Relaxed structures: I4/mmm Ba2ZrO4(001) on P63mc CdSe(10-10)

5 cells of Ba2ZrO4(001) on 3 of CdSe(10-10), with [010] along [1-210]; the film is strained by +3.5% and +1.1% in the plane and −1.2% along its normal. The learned potential PET-MAD placed the film on the substrate, for up to three pairs of terminations. DFT then relaxed up to 6 Å on each side of the interface, with the rest of the substrate held and the rest of the film rigid, and the same atoms of each slab alone.

The interface (30 Ba, 36 Cd, 60 O, 36 Se and 15 Zr atoms), relaxed in r2SCAN+rVV10:
177
Lattice="4.3285 0 0 0 21.146 0 0 0 53.76" pbc="T T F"
Se 2.163 4.154 6.949
Se 2.163 11.203 6.949
Se 2.163 18.252 6.949
Cd 2.167 6.535 7.786
Cd 2.167 13.584 7.786
Cd 2.167 20.633 7.786
Cd 0 3.524 8.297
Cd 0 10.572 8.297
Cd 0 17.621 8.297
Se 0.001 0.805 8.417
Se 0.001 7.853 8.417
Se 0.001 14.902 8.417
Se 4.328 4.354 10.851
Cd 0.001 7.003 10.936
Se 4.328 11.402 10.851
Cd 0.001 14.052 10.936
Se 4.328 18.451 10.851
Cd 0.001 21.1 10.936
Se 2.164 0.87 12.129
Cd 2.164 3.523 12.129
Se 2.164 7.919 12.129
Cd 2.164 10.571 12.129
Se 2.164 14.967 12.129
Cd 2.164 17.62 12.129
Cd 2.164 -0.002 14.628
Se 2.164 4.394 14.628
Cd 2.164 7.047 14.628
Se 2.164 11.443 14.628
Cd 2.164 14.096 14.628
Se 2.164 18.492 14.628
Se 0 0.87 15.877
Cd 0 3.523 15.877
Se 0 7.919 15.877
Cd 0 10.571 15.877
Se 0 14.967 15.877
Cd 0 17.62 15.877
Cd 0 -0.002 18.376
Se 0 4.394 18.376
Cd 0 7.047 18.376
Se 0 11.443 18.376
Cd 0 14.096 18.376
Se 0 18.492 18.376
Se 2.164 0.87 19.626
Cd 2.164 3.523 19.626
Se 2.164 7.919 19.626
Cd 2.164 10.571 19.626
Se 2.164 14.967 19.626
Cd 2.164 17.62 19.626
Cd 2.164 -0.002 22.125
Se 2.164 4.394 22.125
Cd 2.164 7.047 22.125
Se 2.164 11.443 22.125
Cd 2.164 14.096 22.125
Se 2.164 18.492 22.125
Se 0 8.111 23.119
Se 0.012 0.831 23.285
Cd 4.327 3.434 23.3
Se 4.327 15.008 23.335
Cd 4.326 10.743 23.501
Cd 4.326 17.709 23.5
Cd 4.309 7.002 25.418
Se 4.315 4.412 25.746
Cd 4.296 14.022 25.778
Cd 0.212 0.32 25.864
Se 4.254 18.725 26.03
Se 4.226 11.287 26.137
Se 2.369 1.325 26.903
Se 2.144 7.429 26.851
Se 2.13 14.99 26.928
Cd 2.146 4.05 27.154
Cd 2.037 9.984 27.188
Cd 2.065 17.606 27.163
O 1.986 4.529 29.275
Ba 4.236 6.833 29.428
O 1.992 9.595 29.378
O 1.964 17.747 29.361
Ba 4.303 2.45 29.546
Ba 4.179 11.339 29.632
O 1.931 13.041 29.619
Ba 4.251 15.253 29.559
Ba 4.151 19.678 29.55
O 1.661 0.383 29.703
O 2.032 6.925 31.134
Zr 2.041 4.771 31.405
O 4.182 4.823 31.357
O 4.183 9.01 31.393
Zr 2.026 9.067 31.422
O 2.018 15.389 31.369
O 4.167 17.473 31.427
O 1.99 2.688 31.546
Zr 2.016 17.493 31.483
Zr 1.998 0.535 31.646
Zr 2.028 13.273 31.598
O 4.159 13.285 31.607
O 4.066 0.577 31.662
O 2.019 19.569 31.713
O 2.031 11.142 31.796
Ba 4.193 2.7 33.447
Ba 4.184 6.928 33.381
O 2.005 4.923 33.47
O 2.005 8.828 33.508
Ba 4.199 11.126 33.461
Ba 4.182 15.393 33.474
Ba 4.199 19.554 33.474
O 1.976 17.381 33.566
O 1.746 0.63 33.723
O 1.939 13.404 33.694
O 4.164 2.681 36.037
O 4.164 6.91 36.037
O 4.164 11.139 36.037
O 4.164 15.369 36.037
O 4.164 19.598 36.037
Ba 2 0.566 36.194
Ba 2 4.795 36.194
Ba 2 9.024 36.194
Ba 2 13.254 36.194
Ba 2 17.483 36.194
O 4.164 0.566 38.136
O 2 2.681 38.136
Zr 4.165 2.681 38.137
O 4.164 4.795 38.136
O 2 6.91 38.136
Zr 4.165 6.91 38.137
O 4.164 9.024 38.136
O 2 11.139 38.136
Zr 4.165 11.14 38.137
O 4.164 13.254 38.136
O 2 15.368 38.136
Zr 4.165 15.369 38.137
O 4.164 17.483 38.136
O 2 19.598 38.136
Zr 4.165 19.598 38.137
Ba 2 0.566 40.079
Ba 2 4.795 40.079
Ba 2 9.024 40.079
Ba 2 13.254 40.079
Ba 2 17.483 40.079
O 4.164 2.681 40.236
O 4.164 6.91 40.236
O 4.164 11.139 40.236
O 4.164 15.369 40.236
O 4.164 19.598 40.236
O 1.99 0.575 42.645
O 1.99 4.804 42.645
O 1.99 9.034 42.645
O 1.99 13.263 42.645
O 1.99 17.492 42.645
Ba 4.162 2.681 42.809
Ba 4.162 6.91 42.809
Ba 4.162 11.14 42.809
Ba 4.162 15.369 42.809
Ba 4.162 19.598 42.809
Zr 2.001 0.57 44.781
O 4.157 0.566 44.782
O 1.993 2.684 44.769
Zr 2.001 4.799 44.781
O 4.157 4.796 44.782
O 1.993 6.913 44.769
Zr 2.001 9.028 44.781
O 4.157 9.025 44.782
O 1.993 11.143 44.769
Zr 2.001 13.257 44.781
O 4.157 13.254 44.782
O 1.993 15.372 44.769
Zr 2.001 17.487 44.781
O 4.157 17.483 44.782
O 1.993 19.601 44.769
Ba 4.172 2.684 46.67
Ba 4.172 6.913 46.67
Ba 4.172 11.142 46.67
Ba 4.172 15.371 46.67
Ba 4.172 19.601 46.67
O 1.979 0.571 46.82
O 1.979 4.8 46.82
O 1.979 9.029 46.82
O 1.979 13.258 46.82
O 1.979 17.488 46.82

The strained slab of I4/mmm Ba2ZrO4(001) alone (30 Ba, 60 O and 15 Zr atoms), relaxed in r2SCAN+rVV10:
105
Lattice="4.3285 0 0 0 21.146 0 0 0 30.72" pbc="T T F"
O 1.774 0.562 6.683
O 1.774 4.792 6.683
O 1.775 9.02 6.683
O 1.774 13.25 6.684
O 1.772 17.478 6.683
Ba 0.018 2.679 6.806
Ba 0.018 6.909 6.806
Ba 0.016 11.137 6.807
Ba 0.019 15.366 6.806
Ba 0.019 19.596 6.806
Zr 2.039 0.563 8.718
O 4.12 0.564 8.726
O 1.98 2.678 8.716
Zr 2.039 4.792 8.718
O 4.12 4.793 8.726
O 1.981 6.907 8.717
Zr 2.038 9.022 8.718
O 4.12 9.022 8.726
O 1.981 11.136 8.716
Zr 2.038 13.251 8.719
O 4.12 13.251 8.727
O 1.98 15.365 8.717
Zr 2.039 17.48 8.718
O 4.12 17.48 8.726
O 1.98 19.595 8.716
Ba 4.207 2.678 10.675
Ba 4.207 6.907 10.675
Ba 4.207 11.136 10.675
Ba 4.207 15.365 10.675
Ba 4.207 19.594 10.675
O 1.881 0.563 10.826
O 1.881 4.791 10.826
O 1.881 9.022 10.826
O 1.88 13.25 10.826
O 1.88 17.48 10.826
O 4.161 2.677 13.253
O 4.161 6.906 13.253
O 4.161 11.135 13.253
O 4.161 15.364 13.253
O 4.161 19.594 13.253
Ba 1.997 0.562 13.41
Ba 1.997 4.791 13.41
Ba 1.997 9.02 13.41
Ba 1.997 13.249 13.41
Ba 1.997 17.479 13.41
O 4.161 0.562 15.352
O 1.997 2.677 15.352
Zr 4.162 2.677 15.352
O 4.161 4.791 15.352
O 1.997 6.906 15.352
Zr 4.162 6.906 15.352
O 4.161 9.02 15.352
O 1.997 11.135 15.352
Zr 4.162 11.135 15.352
O 4.161 13.249 15.352
O 1.997 15.364 15.352
Zr 4.162 15.365 15.352
O 4.161 17.479 15.352
O 1.997 19.593 15.352
Zr 4.162 19.594 15.352
Ba 1.997 0.562 17.295
Ba 1.997 4.791 17.295
Ba 1.997 9.02 17.295
Ba 1.997 13.249 17.295
Ba 1.997 17.479 17.295
O 4.161 2.677 17.452
O 4.161 6.906 17.452
O 4.161 11.135 17.452
O 4.161 15.364 17.452
O 4.161 19.594 17.452
O 1.987 0.571 19.861
O 1.987 4.8 19.861
O 1.987 9.029 19.861
O 1.987 13.259 19.861
O 1.987 17.488 19.861
Ba 4.159 2.677 20.024
Ba 4.159 6.906 20.024
Ba 4.159 11.135 20.024
Ba 4.159 15.365 20.024
Ba 4.159 19.594 20.024
Zr 1.998 0.566 21.997
O 4.154 0.562 21.998
O 1.99 2.68 21.985
Zr 1.998 4.795 21.997
O 4.154 4.791 21.998
O 1.99 6.909 21.985
Zr 1.998 9.024 21.997
O 4.154 9.021 21.998
O 1.99 11.139 21.985
O 4.154 13.25 21.998
Zr 1.998 13.253 21.997
O 1.99 15.368 21.985
Zr 1.998 17.482 21.997
O 4.154 17.479 21.998
O 1.99 19.597 21.985
Ba 4.169 2.68 23.886
Ba 4.169 6.909 23.886
Ba 4.169 11.138 23.886
Ba 4.169 15.367 23.886
Ba 4.169 19.596 23.886
O 1.976 0.567 24.036
O 1.976 4.796 24.036
O 1.976 9.025 24.036
O 1.976 13.254 24.036
O 1.976 17.483 24.036
